Relaxed structures: Cr3Ru on amorphous ZrO2

The learned potential PET-MAD made the oxide and the electrode by melting and quenching. DFT then relaxed the atoms toward forces of 0.1 eV/Å.

A periodic stack of oxide and electrode (Cr74O84Ru24Zr42), relaxed in r2SCAN:
224
Lattice="10.5 0 0 0 10.5 0 0 0 25.8716" pbc="T T T"
Zr 3.518 2.383 0.014
Zr 1.155 5.947 0.256
Zr 9.453 9.273 0.702
Zr 10.164 2.265 0.811
O 8.104 7.534 0.794
Zr 6.858 1.011 1.008
O 3.497 0.313 1.114
O 0.569 4.194 1.051
O 5.289 2.583 1.153
O 0.308 7.689 1.204
O 0.35 0.281 1.327
O 5.05 8.068 1.307
O 8.076 2.737 1.387
Zr 6.861 4.381 1.802
O 7.755 9.803 1.782
O 4.963 5.567 1.862
O 2.633 2.535 1.991
O 2.195 5.997 2.139
O 2.646 8.673 2.315
Zr 7.064 7.917 2.442
Zr 2.008 0.106 2.546
O 7.66 5.914 2.818
O 10.447 2.486 2.88
Zr 3.939 7.122 2.917
O 5.948 0.848 2.972
Zr 1.413 4.067 3.029
Zr 4.383 2.373 3.206
Zr 0.96 7.551 3.189
O 5.977 3.687 3.485
O 0.114 5.734 3.635
O 8.708 8.088 3.735
O 0.619 9.496 3.803
O 3.259 4.05 3.989
O 5.599 7.71 3.954
O 8.597 0.627 4.141
O 3.005 0.919 4.139
O 2.532 7.245 4.5
O 8.512 4.12 4.614
Zr 8.892 6.151 4.642
Zr 9.635 2.429 4.802
Zr 6.621 0.611 4.898
O 0.962 3.432 4.978
O 5.088 2.05 5.238
Zr 9.561 9.637 5.207
Zr 6.467 3.94 5.445
O 7.056 6.101 5.635
O 5.09 9.905 5.656
O 7.57 2.162 5.913
O 10.024 7.647 5.887
O 10.337 0.876 6.015
Zr 2.693 4.237 6.004
O 7.564 9.481 5.998
O 4.729 4.771 6.14
Zr 6.027 7.943 6.14
Zr 3.592 0.633 6.185
O 1.391 5.686 6.507
O 2.186 9.714 6.587
O 4.112 7.469 6.67
Zr 2.084 7.622 6.733
O 2.913 2.473 7.008
Ru 7.862 5.277 7.554
Cr 9.268 7.55 7.656
Cr 9.865 1.134 7.813
Cr 7.538 2.565 7.808
Cr 5.205 4.917 7.969
Cr 7.8 9.192 8.051
Cr 0.808 5.175 8.234
Cr 4.571 6.949 8.389
Cr 1.718 2.918 8.497
Cr 1.823 10.131 8.471
Ru 4.299 2.967 8.641
Cr 9.601 3.519 8.633
Cr 6.854 6.889 8.912
Ru 0.524 7.83 9.114
Ru 5.162 9.459 9.127
Cr 9.617 9.816 9.178
Cr 2.668 5.21 9.253
Cr 5.836 1.325 9.373
Cr 8.244 1.394 9.477
Cr 0.445 1.507 9.637
Cr 6.964 3.799 9.565
Cr 3.146 0.548 9.651
Cr 9.109 5.514 9.69
Ru 3.021 7.65 9.995
Cr 8.689 7.675 10.29
Cr 4.969 5.413 10.45
Cr 2.614 2.899 10.569
Ru 7.314 9.826 10.622
Cr 5.843 7.781 10.718
Cr 0.815 6.288 10.763
Ru 1.217 9.832 10.823
Cr 0.705 4.119 10.9
Ru 9.018 3.177 11.097
Ru 4.881 3.166 11.318
Cr 7.042 5.551 11.398
Cr 5.361 0.509 11.457
Cr 9.451 0.114 11.579
Cr 7.095 1.882 11.711
Cr 2.912 5.226 11.687
Ru 3.698 9.42 11.703
Cr 0.826 1.812 11.913
Cr 9.272 5.77 12.261
Cr 4.425 6.998 12.395
Cr 2.151 7.605 12.412
Cr 8.003 8.142 12.438
Ru 10.348 8.178 12.388
Cr 3.047 1.128 12.47
Cr 5.76 8.798 13.021
Cr 7.16 0.004 13.235
Cr 2.552 3.526 13.244
Cr 9.207 1.663 13.269
Cr 10.3 3.739 13.266
Ru 7.609 3.808 13.25
Cr 0.772 5.792 13.343
Cr 1.448 10.026 13.321
Ru 4.981 4.766 13.398
Ru 5.199 2.134 13.648
Cr 6.941 6.37 13.571
Cr 3.008 6.018 14.246
Cr 3.383 8.955 14.172
Ru 0.9 1.729 14.315
Cr 9.486 9.976 14.251
Cr 9.33 7.376 14.513
Cr 7.377 1.711 14.743
Cr 3.299 1.113 14.767
Cr 8.923 5.285 14.754
Cr 1.071 7.936 14.821
Ru 5.072 7.196 14.952
Cr 5.328 10.133 15.032
Ru 7.386 8.53 15.065
Cr 9.162 3.171 15.502
Ru 3.659 3.651 15.504
Cr 0.972 4.081 15.518
Cr 6.355 4.351 15.451
Cr 1.3 10.027 15.753
Cr 9.689 1.083 16.076
Cr 7.484 0.029 16.297
Cr 5.457 1.913 16.259
Cr 7.174 6.369 16.307
Ru 2.168 5.848 16.39
Cr 10.233 6.398 16.48
Ru 3.084 8.175 16.494
Cr 1.643 1.906 16.575
Cr 9.73 9.028 16.642
Ru 3.621 10.461 16.925
Cr 5.651 8.455 17.039
Cr 7.685 2.477 17.157
Ru 8.562 4.941 17.366
Ru 4.621 6.182 17.395
Cr 5.689 3.836 17.495
Cr 0.949 7.874 17.571
Cr 5.824 0.315 17.813
Cr 3.52 2.159 17.791
Ru 10.442 2.919 17.784
Cr 2.423 4 17.77
Cr 7.654 8.673 17.828
Cr 0.666 0.26 18.056
Cr 9.078 0.488 18.288
O 6.864 3.087 18.886
O 4.897 5.022 19.196
O 1.149 7.211 19.436
O 8.546 5.171 19.454
Zr 0.144 5.394 19.534
Zr 6.672 6.201 19.468
O 2.148 4.678 19.585
O 7.276 8.164 19.63
O 5.683 0.6 19.664
O 3.512 1.954 19.666
O 1.393 0.461 19.917
Zr 3.364 6.565 19.899
O 8.445 1.125 19.997
O 10.47 3.235 19.967
Zr 5.175 3.108 20.177
Zr 8.406 3.153 20.284
Zr 0.77 9.058 20.273
Zr 3.782 10.448 20.374
O 2.959 8.653 20.463
Zr 7.252 10.036 20.548
Zr 1.862 2.639 20.737
O 5.226 6.982 20.811
O 9.31 9.237 20.8
O 6.652 4.454 21.102
O 3.637 3.727 21.432
O 10.287 5.546 21.55
O 5.432 9.792 21.826
O 5.97 2.163 21.859
O 2.837 0.923 21.986
O 2.967 6.376 22.07
O 8.776 3.055 22.317
O 0.751 8.531 22.373
O 1.358 3.316 22.644
O 7.747 0.103 22.7
Zr 5.512 7.693 22.686
O 7.577 7.84 22.803
Zr 9.253 9.142 22.807
Zr 6.409 3.964 23.11
Zr 3.094 4.49 23.219
O 10.322 0.421 23.266
Zr 10.062 4.664 23.321
Zr 5.487 0.917 23.445
O 7.979 5.185 23.474
O 5.032 5.493 23.46
Zr 2.183 7.65 23.484
O 3.96 8.642 23.552
Zr 1.786 0.647 23.785
Zr 8.76 1.649 23.794
O 4.466 2.921 23.916
O 1.469 5.692 24.004
O 6.869 2.229 24.333
O 3.757 0.668 24.532
O 9.308 8.54 24.727
O 9.773 3.083 24.775
Zr 7.94 6.797 24.786
O 5.905 7.477 24.765
O 1.881 9.417 24.766
O 9.822 5.914 25.047
O 1.582 1.932 25.32
O 5.899 10.436 25.404
O 3.268 4.503 25.501
O 3.001 7.203 25.497
O 8.789 0.729 25.747
Zr 3.97 9.283 25.729
O 6.694 5.163 25.788
Zr 4.786 6.029 25.769

A periodic stack of oxide and electrode (Cr74O84Ru24Zr42), relaxed in r2SCAN:
224
Lattice="10.5 0 0 0 10.5 0 0 0 26.0844" pbc="T T T"
O 5.962 9.746 0.126
Zr 2.34 3.334 0.316
Zr 7.193 5.519 0.253
Zr 7.304 0.875 0.396
O 3.224 1.399 0.518
Zr 9.624 3.097 0.764
Zr 9.422 8.769 1.014
O 0.801 4.504 1.116
O 3.241 6.404 1.435
O 0.464 7.1 1.441
O 8.829 5.026 1.567
Zr 2.28 8.377 1.741
O 0.479 2.031 1.751
O 7.999 2.622 1.832
O 0.632 9.593 1.878
O 8.657 0.131 1.961
O 5.939 1.203 1.988
O 6.16 5.014 2.046
O 3.835 9.749 2.041
O 3.449 3.395 2.25
O 8.322 7.768 2.329
Zr 3.966 1.407 2.477
Zr 4.202 5.261 2.865
Zr 0.496 5.593 2.916
Zr 0.13 0.658 3.165
Zr 7.746 4.28 3.22
O 2.166 0.836 3.444
O 6.367 9.556 3.51
Zr 7.401 0.91 3.664
O 2.606 8.173 3.709
O 5.009 6.959 3.798
O 2.241 5.389 3.911
O 9.699 4.555 4.019
O 6.64 2.863 4.102
Zr 7.673 8.124 4.144
O 9.235 1.87 4.185
Zr 4.545 8.962 4.178
O 0.107 7.043 4.359
O 4.455 1.024 4.478
O 8.825 9.772 4.457
O 7.487 5.919 4.6
O 4.549 4.416 4.84
O 0.582 0.282 5.332
O 1.441 2.813 5.271
Zr 1.857 7.419 5.449
Zr 2.576 0.96 5.472
O 6.784 0.926 5.722
O 5.941 8.226 5.697
Zr 9.467 5.773 5.826
O 3.328 9.432 5.844
Zr 5.613 2.542 5.865
Zr 2.674 4.344 5.927
Zr 5.645 6.069 5.851
Zr 10.118 2.337 6.045
O 8.722 7.731 6.009
O 3.517 6.458 6.132
O 0.986 5.54 6.308
Zr 9.713 9.494 6.433
O 3.624 2.508 6.517
O 8.972 3.901 6.518
O 6.353 4.255 6.687
O 8.968 0.859 6.849
O 0.914 8.421 6.918
Cr 5.702 8.725 7.506
Cr 7.18 0.639 7.621
Cr 3.57 9.924 7.774
Ru 8.141 7.05 7.875
Cr 3.63 6.727 8.045
Cr 7.455 4.764 8.115
Cr 3.236 2.117 8.403
Ru 1.354 4.817 8.353
Ru 1.37 10.11 8.617
Cr 9.412 0.845 8.731
Ru 9.444 3.643 8.674
Cr 5.806 6.962 8.719
Cr 7.48 9.25 8.681
Cr 1.04 7.633 8.788
Cr 5.243 0.346 9.072
Ru 3.967 4.789 9.102
Cr 1.152 2.166 9.222
Cr 7.123 2.244 9.251
Cr 9.807 6.129 9.253
Cr 3.737 8.599 9.463
Cr 9.656 8.712 9.659
Ru 6.305 4.637 9.979
Cr 4.824 2.644 10.158
Cr 2.251 6.308 10.163
Cr 2.878 0.626 10.299
Cr 7.756 0.375 10.426
Cr 2.462 3.349 10.46
Cr 6.194 8.917 10.496
Cr 0.009 0.027 10.645
Cr 9.472 2.299 10.565
Cr 7.622 6.914 10.554
Cr 4.848 6.795 10.717
Ru 0.449 4.413 10.875
Cr 1.724 8.758 10.904
Cr 8.621 4.785 11.273
Cr 10.309 7 11.299
Cr 5.724 1.139 11.478
Cr 7.372 2.866 11.566
Cr 4.381 9.732 11.678
Ru 3.865 4.793 11.832
Ru 8.715 8.73 11.971
Ru 1.114 1.556 12.112
Cr 3.494 2.094 12.288
Cr 6.346 5.426 12.284
Cr 3.451 7.714 12.262
Cr 9.048 0.704 12.398
Cr 1.769 6.358 12.588
Cr 6.075 7.581 12.704
Cr 9.687 2.978 12.933
Cr 5.569 3.397 12.934
Cr 0.498 9.357 12.888
Ru 6.717 9.921 12.934
Cr 8.259 6.609 13.109
Cr 2.562 10.167 13.118
Ru 1.786 3.823 13.175
Ru 10.197 5.34 13.3
Cr 7.395 1.657 13.685
Ru 4.834 1.103 13.909
Cr 7.939 4.184 13.944
Cr 4.797 8.889 14.139
Ru 4.057 6.227 14.223
Cr 10.229 7.708 14.241
Cr 10.362 1.126 14.347
Cr 3.866 3.764 14.496
Cr 2.35 8.024 14.5
Cr 8.882 9.887 14.626
Ru 2.249 1.701 14.763
Cr 6.46 5.756 14.813
Cr 7.438 8.035 14.757
Cr 1.565 5.617 14.965
Cr 6.251 2.983 15.257
Ru 10.331 3.768 15.386
Cr 6.38 0.032 15.546
Cr 8.599 2.006 15.475
Cr 3.596 10.119 15.514
Cr 9.123 5.948 15.624
Ru 1.003 9.838 15.591
Cr 5.093 7.737 16.116
Cr 4.396 1.919 16.328
Cr 9.498 8.114 16.449
Ru 5.014 4.841 16.544
Ru 2.4 3.757 16.569
Cr 7.807 4.156 16.646
Cr 3.209 6.41 16.625
Cr 1.039 7.199 16.551
Cr 0.518 1.838 16.657
Cr 9.315 0.141 16.899
Ru 7.159 6.73 16.884
Ru 7.381 9.317 17.227
Cr 2.303 0.902 17.327
Cr 0.59 5.094 17.304
Cr 4.926 10.491 17.345
Cr 6.986 1.653 17.394
Cr 2.992 8.864 17.393
Cr 5.423 2.872 17.979
Cr 0.827 9.223 17.999
Ru 8.879 2.726 18.058
Ru 0.217 0.698 18.81
O 3.993 9.729 18.918
O 0.56 5.153 19.159
O 7.573 8.778 19.257
Zr 2.103 6.51 19.635
O 5.079 2.483 19.743
O 0.947 8.343 19.76
Zr 5.825 9.452 19.925
O 8.828 3.36 20.045
Zr 9.383 8.53 20.016
O 9.489 0.079 20.433
O 8.751 6.538 20.467
Zr 2.467 9.8 20.521
Zr 6.979 2.682 20.698
O 5.813 7.564 20.842
O 3.165 7.812 20.84
Zr 9.991 4.889 20.895
O 2.953 4.962 20.9
O 6.73 0.469 21.049
Zr 3.729 3.129 21.058
O 6.137 4.502 21.101
O 2.522 1.516 21.16
O 0.934 6.37 21.442
O 4.439 9.802 21.595
Zr 7.158 6.094 21.659
O 9.422 8.678 22.199
Zr 8.742 0.221 22.256
O 5.262 2.394 22.332
O 0.509 3.74 22.385
O 8.565 4.755 22.44
O 1.548 9.849 22.37
O 7.924 2.154 22.526
Zr 4.482 7.719 22.462
Zr 2.044 5.273 22.929
Zr 5.479 0.446 22.966
O 3.048 3.352 23.1
O 10.23 1.231 23.151
Zr 1.779 1.532 23.166
O 6.572 7.15 23.246
Zr 0.637 8.161 23.26
O 7.184 9.954 23.405
O 4.306 5.653 23.508
O 2.617 7.343 23.489
Zr 9.334 3.166 23.621
O 0.213 6.191 23.683
O 3.411 0.656 23.965
O 4.893 8.998 24.044
Zr 5.116 3.484 24.207
O 6.764 4.313 24.818
O 5.712 1.533 24.887
Zr 6.894 8.432 24.863
O 1.13 2.574 24.971
O 9.401 4.473 25.227
O 2.002 5.324 25.157
O 0.215 8.271 25.2
O 8.673 2.01 25.39
Zr 3.706 6.504 25.393
Zr 0.044 6.092 25.663
O 8.361 9.712 25.677
Zr 4.08 10.237 25.741
O 4.12 4.152 25.786
O 8.409 7.069 25.757
O 5.709 6.853 25.872
O 3.045 8.475 25.919

A periodic stack of oxide and electrode (Cr74O84Ru24Zr42), relaxed in r2SCAN:
224
Lattice="10.5 0 0 0 10.5 0 0 0 26.0143" pbc="T T T"
Zr 3.553 4.254 0.131
O 5.313 5.502 0.076
O 2.674 2.253 0.157
Zr 7.302 2.233 0.264
O 9.248 3.283 0.257
O 1.348 8.304 0.472
O 0.571 0.828 0.72
O 9.306 8.891 0.78
O 8.371 0.652 0.937
O 5.885 0.369 1.05
O 2.548 5.882 0.972
O 7.637 6.019 1.151
O 3.119 10.35 1.335
O 10.383 5.904 1.599
Zr 5.62 6.843 1.582
O 1.068 3.455 1.755
O 6.942 8.439 1.84
O 7.185 3.247 2.046
O 4.244 8.226 1.98
Zr 2.141 1.664 2.212
Zr 9.454 3.942 2.216
Zr 9.746 0.002 2.293
O 3.79 4.039 2.263
Zr 8.846 7.247 2.329
Zr 2.155 8.683 2.304
O 4.117 1.556 2.726
Zr 5.033 10.101 2.819
Zr 1.986 5.095 2.853
O 1.228 0.026 3.08
O 9.778 2.087 3.144
O 10.404 8.501 3.1
Zr 5.477 3.01 3.168
O 8.482 5.313 3.364
O 5.705 6.139 3.421
O 2.1 7.035 3.531
O 6.285 1.113 3.72
O 3.402 9.689 3.976
O 8.752 10.254 4.01
O 0.232 4.457 4.091
O 2.054 2.214 4.332
O 8.388 7.481 4.44
O 5.985 9.118 4.491
O 2.841 4.959 4.793
O 5.353 3.546 5.032
Zr 6.232 7.162 5
Zr 10.492 2.515 5.067
Zr 7.174 0.084 5.196
Zr 9.162 5.524 5.223
Zr 10.042 8.94 5.238
Zr 2.345 0.228 5.303
O 0.26 0.536 5.626
Zr 2.467 6.829 5.674
O 8.794 3.547 5.764
O 0.11 6.871 5.804
O 1.72 8.842 5.917
Zr 3.298 3.411 6.007
O 4.465 7.234 5.988
O 7.206 5.741 6.211
O 3.769 1.293 6.306
O 8.429 9.348 6.313
O 6.966 1.634 6.469
O 1.268 3.146 6.604
Zr 6.791 3.658 6.845
O 4.735 3.695 7.48
Cr 0.196 6.666 7.749
Cr 2.449 8.848 7.806
Cr 4.137 0.281 7.851
Cr 4.427 7.742 7.857
Cr 1.108 4.127 8.133
Cr 7.13 6.55 8.081
Cr 6.994 0.994 8.22
Cr 2.16 6.108 8.285
Ru 8.773 9.062 8.26
Cr 10.438 0.752 8.755
Ru 9.223 4.609 8.816
Ru 4.679 5.318 8.906
Cr 6.325 9.081 8.862
Cr 3.719 2.899 8.962
Cr 0.543 8.547 9.07
Cr 2.424 0.258 9.296
Cr 8.595 6.997 9.443
Cr 7.414 2.842 9.553
Cr 8.29 0.279 9.838
Cr 5.46 0.915 9.765
Cr 6.79 5.189 9.898
Cr 3.199 7.17 10.071
Cr 4.17 9.424 10.128
Cr 1.081 3.105 10.198
Cr 5.781 7.404 10.215
Cr 2.756 4.536 10.295
Ru 0.649 6.009 10.301
Cr 0.388 0.303 10.587
Ru 9.323 2.471 10.821
Ru 5.176 3.232 10.826
Cr 3.028 1.8 10.947
Ru 9.433 8.698 10.998
Cr 1.543 8.43 11.106
Cr 9.108 4.938 11.152
Cr 6.869 9.501 11.301
Cr 7.018 1.612 11.769
Cr 4.859 5.57 11.774
Cr 7.579 6.739 11.888
Cr 3.978 8.141 12.046
Cr 7.266 4.093 12.175
Ru 2.593 10.295 12.206
Ru 2.454 6.094 12.334
Cr 5.098 0.48 12.351
Cr 8.891 0.471 12.377
Cr 2.868 3.588 12.416
Cr 0.54 4.387 12.41
Cr 10.466 7.029 12.506
Ru 0.841 1.715 12.611
Cr 5.891 8.117 12.993
Cr 5.305 3.148 13.239
Cr 0.242 9.634 13.193
Ru 9.211 3.093 13.408
Ru 8.518 8.573 13.368
Cr 1.833 8.199 13.62
Cr 5.93 5.589 13.728
Cr 8.869 5.745 13.656
Cr 3.426 1.831 13.815
Cr 6.823 10.222 13.895
Cr 7.175 1.954 14.1
Cr 4.041 9.546 14.16
Cr 4.087 6.976 14.392
Cr 1.287 3.038 14.496
Cr 1.337 5.842 14.544
Ru 3.609 4.491 14.646
Ru 9.564 0.795 14.73
Ru 1.802 0.308 14.804
Cr 7.377 4.349 14.832
Cr 7.274 7.137 14.848
Cr 5.091 0.998 15.007
Ru 10.13 7.524 15.152
Cr 10.162 4.572 15.303
Cr 5.658 8.711 15.648
Cr 5.523 3.227 15.752
Cr 2.08 8.354 15.835
Ru 8.133 9.385 15.976
Cr 8.502 2.849 16.213
Cr 3.202 2.205 16.295
Cr 5.662 5.743 16.326
Cr 7.136 1.053 16.384
Cr 0.531 1.983 16.484
Cr 8.576 5.746 16.578
Ru 2.977 6.148 16.562
Cr 0.118 9.789 16.555
Cr 1.58 4.107 16.729
Ru 3.842 10.054 16.666
Cr 0.557 6.372 17.129
Cr 7.119 7.297 17.307
Cr 3.785 4.001 17.449
Cr 4.447 7.721 17.39
Cr 1.691 0.219 17.57
Ru 5.22 1.575 17.619
Ru 6.955 4.141 17.571
Ru 9.389 1.045 17.834
Ru 9.422 8.027 17.781
Cr 6.436 9.436 17.771
Ru 9.894 3.957 17.877
Cr 1.967 8.34 17.931
O 1.375 6.763 18.895
Cr 5.757 7.57 19.087
O 3.678 4.287 19.303
O 1.982 9.825 19.319
O 4.704 1.245 19.628
O 6.687 3.936 19.636
Zr 4.109 9.767 19.632
Zr 3.2 6.258 19.791
O 9.824 8.299 19.827
O 6.22 9.417 19.763
O 9.262 4.782 19.931
Zr 0.149 10.213 20.191
Zr 10.368 3.019 20.411
Zr 4.881 3.073 20.355
Zr 0.073 6.348 20.406
O 6.683 6.526 20.627
O 4.413 7.759 20.576
Zr 7.855 8.435 20.571
O 1.05 1.519 20.943
O 1.062 4.584 21.239
Zr 7.641 4.724 21.231
O 1.746 7.221 21.287
O 8.809 10.203 21.395
O 3.85 5.463 21.701
O 3.7 10.141 21.748
O 8.836 2.801 21.799
O 9.071 6.866 21.767
O 3.562 2.699 21.931
O 6.016 3.81 22.025
O 1.034 9.785 22.019
O 6.372 1.118 22.315
Zr 5.324 6.722 22.275
O 6.778 8.548 22.425
Zr 2.274 0.985 22.577
Zr 8.378 0.997 22.915
Zr 2.379 4.443 22.958
Zr 2.103 8.243 22.974
Zr 5.291 9.921 23.056
O 7.062 5.926 23.198
O 4.174 8.031 23.236
O 1.5 2.635 23.537
Zr 5.447 2.704 23.633
Zr 8.647 7.598 23.66
O 4.148 1.088 23.859
O 2.066 6.353 23.864
O 4.052 4.163 24.129
O 0.24 8.031 24.132
O 8.701 9.586 24.244
O 10.004 1.222 24.304
O 2.014 10.139 24.309
O 7.046 0.94 24.649
O 7.14 3.548 24.596
O 9.347 6.015 24.844
O 5.285 9.552 25.042
O 7.193 7.622 25.132
O 1.501 4.435 25.195
Zr 0.139 9.836 25.208
Zr 7.345 5.462 25.267
Zr 0.607 2.584 25.479
Zr 0.845 6.432 25.636
Zr 4.206 0.671 25.883
O 5.178 2.572 25.913
Zr 7.275 9.555 25.989

A periodic stack of oxide and electrode (Cr74O84Ru24Zr42), relaxed in r2SCAN:
224
Lattice="10.5 0 0 0 10.5 0 0 0 25.8921" pbc="T T T"
O 6.179 3.685 0.006
Zr 7.634 5.203 0.073
Zr 7.024 1.742 0.342
O 8.872 2.559 0.289
O 8.031 10.356 0.292
Zr 4.157 5.486 0.377
O 2.073 5.79 0.555
O 3.971 7.48 0.996
O 8.42 7.063 1.071
O 0.047 0.876 1.387
O 0.673 3.491 1.389
O 10.458 8.832 1.418
O 3.536 3.861 1.633
O 2.748 9.868 1.572
O 5.373 1.226 1.69
O 6.255 8.76 1.806
O 5.733 5.752 1.929
O 8.163 4.27 1.985
O 0.303 6.343 2.308
Zr 9.512 2.56 2.36
O 7.794 1.438 2.496
Zr 1.689 4.892 2.478
Zr 1.139 10.288 2.658
Zr 4.117 2.326 2.834
Zr 4.849 7.441 2.804
Zr 9.5 7.71 2.866
Zr 6.557 10.376 2.995
Zr 6.954 4.891 3.417
O 3.227 6.238 3.395
O 2.445 1.313 3.478
O 0.018 3.855 3.834
O 10.268 1.202 3.882
O 5.335 3.599 3.896
O 8.114 9.202 3.925
O 8.274 6.414 3.967
O 0.298 8.962 4.145
O 5.476 8.906 4.185
O 2.664 3.793 4.265
O 5.383 0.981 4.399
O 5.679 6.31 4.521
Zr 1.166 2.393 4.871
O 7.805 3.705 4.892
Zr 3.988 5.148 5.09
Zr 7.148 7.757 5.322
O 2.87 9.264 5.335
Zr 9.477 10.306 5.428
Zr 6.3 2.47 5.721
Zr 9.449 4.798 5.749
O 0.086 6.466 5.761
O 7.844 0.978 5.858
Zr 4.572 9.993 5.866
Zr 1.55 7.883 6.077
O 0.637 0.932 6.297
O 3.064 6.44 6.312
O 0.418 3.541 6.357
O 5.189 4.133 6.415
O 8.758 8.521 6.383
O 7.904 6.111 6.504
O 5.892 8.582 6.646
O 4.556 1.397 6.825
Cr 9.508 6.904 7.546
Cr 7.827 0.983 7.809
Cr 0.467 2.373 7.827
Cr 0.345 10.349 7.866
Cr 5.691 4.408 8.177
Cr 3.314 6.528 8.204
Cr 9.047 9.182 8.166
Cr 7.511 5.688 8.27
Cr 5.593 0.949 8.378
Ru 3.272 2.06 8.518
Cr 5.768 9.106 8.46
Cr 7.537 3.044 8.662
Ru 1.241 8.306 8.675
Ru 9.513 4.358 8.933
Cr 3.665 8.637 9.113
Cr 9.533 1.295 9.3
Cr 1.897 0.544 9.447
Ru 3.284 4.5 9.431
Cr 1.218 5.748 9.389
Cr 5.343 6.351 9.54
Cr 7.537 7.576 9.682
Cr 9.687 6.819 9.777
Cr 7.386 9.981 9.817
Ru 1.082 3.101 9.874
Cr 5.251 3.047 10.069
Cr 4.806 0.375 10.356
Ru 9.993 9.322 10.402
Cr 7.33 4.802 10.5
Cr 7.015 1.836 10.589
Cr 3.301 6.968 10.734
Cr 5.373 8.675 11.006
Cr 9.135 2.737 11.216
Cr 0.657 0.795 11.329
Ru 3.092 2.006 11.262
Ru 2.591 9.534 11.262
Cr 1.989 4.957 11.538
Ru 10.028 5.038 11.498
Ru 1.064 7.446 11.511
Cr 6.089 6.599 11.632
Cr 8.718 0.398 11.667
Cr 4.396 4.593 11.688
Cr 8.181 8.308 11.882
Cr 6.483 10.329 12.236
Cr 6.601 3.88 12.39
Ru 0.957 2.895 12.498
Cr 5.135 1.955 12.623
Cr 4.053 7.822 12.92
Cr 4.205 10.281 12.913
Ru 7.979 6.027 13.071
Ru 10.459 9.497 13.085
Cr 7.442 1.902 13.16
Cr 3.315 3.415 13.409
Cr 2.921 6.073 13.399
Cr 9.818 1.556 13.49
Cr 9.097 3.849 13.522
Cr 0.08 6.907 13.46
Ru 2.035 0.665 13.573
Cr 6.219 8.242 13.679
Ru 5.329 5.446 13.868
Cr 8.27 10.066 14.026
Ru 0.915 4.729 14.132
Cr 2.035 8.533 14.141
Cr 8.529 7.984 14.576
Cr 6.006 0.344 14.708
Cr 5.574 2.879 14.961
Cr 7.462 4.283 15.01
Cr 1.4 2.437 15.068
Cr 4.016 9.553 15.09
Cr 3.873 1.552 15.364
Cr 7.946 1.707 15.364
Cr 10.238 0.49 15.488
Cr 3.273 4.36 15.481
Cr 9.506 5.871 15.471
Cr 6.954 6.501 15.488
Cr 1.706 6.583 15.512
Ru 4.28 7.161 15.586
Cr 0.061 8.552 15.662
Cr 9.688 3.143 15.781
Cr 1.825 0.186 16.089
Cr 6.336 8.751 16.138
Cr 5.46 4.91 16.443
Cr 8.163 9.955 16.457
Ru 0.878 4.506 16.806
Cr 2.333 8.412 16.845
Cr 5.652 0.598 16.924
Cr 2.502 2.718 16.999
Cr 8.516 7.806 17.042
Ru 7.126 2.923 17.143
Cr 8.512 5.199 17.21
Ru 3.086 5.892 17.516
Cr 9.073 1.508 17.553
Ru 4.649 3.133 17.602
Ru 0.318 6.819 17.571
Ru 3.494 0.177 17.696
Cr 0.508 1.877 17.68
Cr 10.414 9.598 17.669
Ru 6.149 6.663 17.765
Cr 4.233 8.331 17.852
O 7.926 2.116 19.051
O 8.897 4.824 19.123
O 5.931 10.479 19.339
O 0.448 9.263 19.427
O 0.762 2.349 19.519
O 3.075 0.804 19.601
Zr 7.871 10.436 19.564
O 5.163 3.542 19.732
O 0.211 6.492 19.74
O 4.164 7.83 19.743
O 6.631 5.906 19.766
Zr 8.607 6.92 19.751
Zr 1.882 7.774 19.769
Zr 4.454 5.643 19.862
Zr 7.317 3.796 20.05
Zr 0.268 4.297 20.021
Zr 0.883 0.448 20.506
Zr 4.381 9.794 20.506
Zr 3.589 2.499 20.636
O 2.733 4.424 20.551
O 8.179 8.724 20.607
O 9.419 0.74 20.997
O 2.389 9.408 21.111
O 9.061 3.677 21.256
O 2.34 6.894 21.662
O 4.556 0.952 21.8
O 1.893 1.679 21.855
O 6.735 3.009 21.935
O 4.766 5.841 21.947
O 0.71 4.715 21.973
O 8.826 6.711 21.994
O 7.233 0.118 22.108
O 4.964 8.823 22.269
O 0.218 9.075 22.317
Zr 8.495 1.873 22.532
O 3.878 3.326 22.545
Zr 8.711 9.044 22.615
Zr 2.637 5.067 22.683
Zr 1.939 8.408 23.014
Zr 9.573 5.253 23.102
Zr 5.584 0.049 23.382
Zr 5.36 7.092 23.415
O 9.285 0.277 23.747
Zr 2.729 1.725 23.673
O 9.628 3.145 23.664
Zr 5.733 3.475 23.692
O 7.013 8.457 23.704
O 7.43 4.901 23.903
O 0.846 6.542 23.861
O 3.128 10.153 23.867
O 7.034 1.727 24.17
O 1.924 3.674 24.225
O 3.582 7.513 24.244
O 4.376 5.038 24.334
O 4.628 1.787 24.44
O 1.071 1.262 24.902
O 9.294 8.34 24.867
O 1.36 8.787 25.16
Zr 0.305 3.107 25.294
O 9.682 5.257 25.317
O 5.396 9.63 25.274
O 6.17 6.664 25.419
Zr 10.143 10.228 25.508
Zr 3.449 9.132 25.735
Zr 0.314 7.001 25.843
Zr 7.284 8.485 25.808
